Relaxed surfaces of SiGe7 (P-43m)

Miller indices refer to the conventional cell with roughly a = 5.6 Å. A slab's termination, or an adsorbate's site, needn't be the most stable one. Unless it was free, the lattice is the bulk crystal's, which may come from another functional.

A (100) slab (21 Ge and 3 Si atoms), relaxed in r2SCAN with the first 12 atoms held:
24
Lattice="5.6411 0 0 0 5.6411 0 0 0 29.3975" pbc="T T F"
Ge 2.821 0 11.165
Ge 0 2.821 11.165
Ge 4.246 1.395 12.591
Ge 1.395 4.246 12.591
Si 0 0 13.986
Ge 2.821 2.821 13.986
Ge 1.395 1.395 15.38
Ge 4.246 4.246 15.38
Ge 2.821 0 16.806
Ge 0 2.821 16.806
Ge 4.246 1.395 18.232
Ge 1.395 4.246 18.232
Ge 0.963 3.884 6.714
Ge 4.914 2.096 7.484
Ge 2.73 2.906 8.253
Si 0.063 5.592 8.304
Ge 1.455 1.381 9.721
Ge 4.227 4.301 9.718
Si 0.052 5.622 19.632
Ge 2.806 2.877 19.655
Ge 1.272 1.479 21.089
Ge 4.311 4.22 21.074
Ge 3.468 0.746 21.895
Ge 5.211 2.468 22.691

A (100) slab (42 Ge and 6 Si atoms), relaxed in r2SCAN:
48
Lattice="5.6411 0 0 0 11.2822 0 0 0 30.8233" pbc="T T F"
Ge 2.651 10.677 6.91
Ge 1.096 8.765 7.636
Ge 3.844 4.8 8.02
Ge 4.496 9.768 8.422
Ge 1.829 6.583 8.505
Ge 1.85 0.966 8.625
Ge 2.866 3.014 9.589
Si 5.529 5.638 9.692
Si -0.001 0.062 9.83
Ge 2.923 8.488 9.845
Ge 4.212 1.514 11.119
Ge 1.293 4.219 11.087
Ge 4.303 7.015 11.236
Ge 1.448 9.936 11.209
Ge 2.774 5.607 12.538
Ge 2.846 0.086 12.597
Ge 5.618 2.855 12.61
Ge 0.024 8.497 12.621
Ge 1.383 1.438 14.028
Ge 4.21 4.27 14.019
Ge 1.421 7.045 14.005
Ge 4.278 9.955 14.018
Si 0.02 0.041 15.437
Ge 2.798 2.856 15.439
Si 5.621 5.682 15.386
Ge 2.843 8.497 15.384
Ge 4.22 1.404 16.818
Ge 1.363 4.314 16.805
Ge 4.259 7.079 16.796
Ge 1.431 9.912 16.805
Ge 5.617 2.856 18.203
Ge 2.795 5.727 18.226
Ge 0.023 8.496 18.213
Ge 2.867 11.248 18.286
Ge 1.339 1.374 19.587
Ge 4.194 4.295 19.615
Ge 1.43 7.156 19.704
Ge 4.348 9.86 19.736
Ge 2.718 2.847 20.978
Si 0.001 5.703 20.994
Si 0.112 11.279 21.131
Ge 2.775 8.655 21.234
Ge 3.791 6.607 22.199
Ge 3.812 0.942 22.318
Ge 1.145 4.127 22.401
Ge 1.797 10.441 22.803
Ge 4.545 3.124 23.187
Ge 2.99 5.036 23.913

A (111) slab (28 Ge and 4 Si atoms), relaxed in r2SCAN with the first 16 atoms held:
32
Lattice="7.9777 0 0 3.9889 6.9089 0 0 0 24.512" pbc="T T F"
Ge 2.017 1.164 10.243
Ge 5.961 1.164 10.243
Ge 3.989 4.58 10.243
Ge 7.978 4.606 10.207
Si 3.989 2.303 11.048
Ge 7.978 2.303 11.048
Ge 5.983 5.757 11.048
Ge 9.972 5.757 11.048
Ge 3.989 2.303 13.464
Ge 7.978 2.277 13.5
Ge 5.961 5.77 13.5
Ge 9.994 5.77 13.5
Si 0 0 14.305
Ge 3.989 0 14.305
Ge 1.994 3.454 14.305
Ge 5.983 3.454 14.305
Ge 6.059 3.498 6.837
Ge 9.897 3.498 6.837
Ge 7.978 6.822 6.837
Ge 0 0 7.535
Ge 2.095 1.209 7.721
Ge 5.883 1.209 7.721
Ge 3.989 4.49 7.721
Si 7.978 4.606 7.778
Ge 0 0 16.734
Ge 3.989 0.069 16.821
Ge 2.054 3.42 16.821
Ge 5.924 3.42 16.821
Si 7.978 4.606 16.986
Ge 1.945 1.123 17.7
Ge 6.033 1.123 17.7
Ge 3.989 4.663 17.7

A (211) slab (35 Ge and 5 Si atoms), relaxed in r2SCAN with the first 12 atoms held:
40
Lattice="7.9777 0 0 0 9.7707 0 0 0 25.4021" pbc="T T F"
Ge 1.994 0 11.543
Ge 5.983 0 11.543
Ge 2.017 2.452 11.556
Ge 5.961 2.452 11.556
Ge 0 3.257 12.695
Si 3.989 3.257 12.695
Ge 0 5.709 12.669
Ge 3.989 5.673 12.695
Ge 1.994 6.514 13.846
Ge 5.983 6.514 13.846
Ge 1.972 8.965 13.859
Ge 6.005 8.965 13.859
Ge 0 2.353 7.532
Ge 1.968 8.086 7.583
Ge 6.01 8.086 7.583
Si 3.989 9.397 8.119
Ge 0 9.558 8.051
Ge 3.989 2.058 8.507
Ge 1.853 3.19 9.073
Ge 6.125 3.19 9.073
Ge 1.968 5.841 9.16
Ge 6.01 5.841 9.16
Ge 3.989 6.448 10.412
Si 0 6.469 10.417
Ge 0 8.868 10.424
Ge 3.989 8.899 10.471
Ge 3.989 0.059 14.908
Ge 3.989 2.509 14.941
Si 0 0.054 14.958
Ge 0 2.456 14.977
Ge 2.004 3.117 16.247
Ge 5.974 3.117 16.247
Ge 1.883 5.765 16.33
Ge 6.094 5.765 16.33
Si 3.989 6.849 16.815
Ge 0 9.172 17.267
Ge 3.989 9.249 17.312
Ge 1.955 0.871 17.824
Ge 6.022 0.871 17.824
Ge 0 6.624 17.841

A (210) slab (35 Ge and 5 Si atoms), relaxed in r2SCAN with the first 14 atoms held:
40
Lattice="5.6411 0 0 0 12.6139 0 0 0 26.486" pbc="T T F"
Si 0 5.046 11.344
Ge 2.821 11.353 11.344
Ge 1.395 0.624 11.996
Ge 4.246 6.917 11.968
Ge 2.821 2.523 12.605
Ge 0 8.83 12.605
Ge 1.395 4.422 13.215
Ge 4.246 10.743 13.243
Si 0 0 13.867
Ge 2.821 6.307 13.867
Ge 4.246 1.871 14.49
Ge 1.395 8.192 14.518
Ge 0 3.784 15.128
Ge 2.821 10.091 15.128
Ge 1.861 10.147 6.989
Ge 1.403 1.959 7.764
Ge 2.48 12.31 8.013
Ge 3.843 8.563 8.064
Ge 4.555 6.138 8.169
Ge 2.913 4.019 8.693
Si 0.105 10.015 8.753
Ge 1.179 5.703 9.381
Ge 4.429 11.967 9.44
Ge 0.154 1.366 9.969
Ge 2.746 7.515 10.086
Ge 4.225 3.225 10.683
Ge 1.381 9.464 10.709
Ge 4.235 5.703 15.746
Ge 1.367 11.948 15.774
Si 5.57 7.601 16.383
Ge 2.968 1.163 16.498
Ge 1.589 3.155 17.026
Ge 4.066 9.398 17.109
Ge 2.921 5.145 17.736
Ge 0.118 11.124 17.788
Ge 1.774 9.031 18.275
Si 5.318 2.834 18.391
Ge 0.985 6.635 18.387
Ge 4.253 0.632 18.689
Ge 4.739 4.928 19.482

A (310) slab (84 Ge and 12 Si atoms), relaxed in r2SCAN:
96
Lattice="11.2822 0 0 0 17.8388 0 0 0 24.623" pbc="T T F"
Ge 4.717 13.651 6.878
Ge 4.766 4.795 6.97
Ge 2.364 9.181 7.076
Ge 6.605 11.868 7.494
Ge 1.144 2.816 7.576
Ge 6.566 2.957 7.559
Ge 0.509 16.417 7.591
Ge 2.069 0.566 7.792
Ge 1.801 11.242 8.214
Ge 5.236 15.632 8.158
Si 5.325 6.666 8.262
Si 0.598 8.048 8.356
Ge 9.729 9.086 8.381
Ge 2.885 4.36 8.591
Ge 4.25 8.787 8.716
Ge 2.96 13.372 8.674
Ge 4.252 17.812 8.754
Ge 8.023 13.078 9.013
Ge 10.321 17.695 9.028
Ge 8.021 4.157 9.05
Ge 5.692 10.68 9.54
Si 5.653 1.832 9.551
Si 0.064 1.906 9.591
Ge 1.514 6.195 9.571
Ge 11.192 10.709 9.62
Ge 1.44 15.142 9.583
Ge 7.116 15.224 9.634
Ge 7.197 6.343 9.658
Ge 8.645 8.14 10.438
Ge 4.202 3.517 10.487
Ge 9.905 3.6 10.507
Ge 9.863 12.548 10.536
Ge 8.502 17.035 10.499
Ge 2.876 8.002 10.611
Ge 4.271 12.427 10.553
Ge 2.855 16.876 10.621
Ge 1.399 0.893 11.394
Ge 7.019 0.968 11.356
Ge 5.666 5.303 11.38
Ge 0.059 5.392 11.4
Ge 1.396 9.811 11.436
Ge 7.058 9.77 11.402
Si 5.68 14.235 11.383
Si 0.034 14.3 11.381
Ge 9.954 16.088 12.248
Ge 2.839 2.66 12.322
Ge 8.48 2.692 12.301
Ge 9.967 7.218 12.27
Ge 2.794 11.6 12.323
Ge 8.435 11.591 12.301
Ge 4.313 7.102 12.375
Ge 4.326 15.972 12.353
Ge 0.025 0.048 13.243
Ge 7.04 4.458 13.229
Si 5.675 8.891 13.242
Si 0.039 8.955 13.24
Ge 1.416 13.42 13.221
Ge 7.037 13.38 13.187
Ge 5.7 17.799 13.223
Ge 1.378 4.384 13.267
Ge 8.496 6.315 14.002
Ge 8.517 15.189 14.012
Ge 4.264 1.752 14.116
Ge 9.843 1.835 14.136
Ge 2.861 6.155 14.124
Ge 4.222 10.643 14.087
Ge 9.912 10.763 14.07
Ge 3.004 15.05 14.185
Si 5.705 3.446 15.032
Ge 1.475 7.966 14.989
Ge 7.081 8.049 15.04
Ge 5.551 12.481 15.003
Ge 1.556 16.847 14.965
Si 0.012 3.519 15.072
Ge 0.051 12.511 15.083
Ge 7.155 16.996 15.052
Ge 2.38 1.194 15.573
Ge 4.68 5.496 15.595
Ge 2.382 10.113 15.61
Ge 9.893 5.378 15.869
Ge 8.601 9.818 15.949
Ge 9.891 14.404 15.907
Ge 8.526 0.992 16.032
Ge 4.088 14.104 16.242
Si 6.239 15.143 16.267
Ge 7.442 11.949 16.409
Si 10.966 16.525 16.361
Ge 10.877 7.559 16.465
Ge 7.71 4.786 16.831
Ge 6.785 2.535 17.047
Ge 6.15 6.774 17.032
Ge 0.925 2.395 17.064
Ge 0.964 11.322 17.129
Ge 8.005 14.009 17.547
Ge 10.407 0.557 17.653
Ge 10.358 9.54 17.745
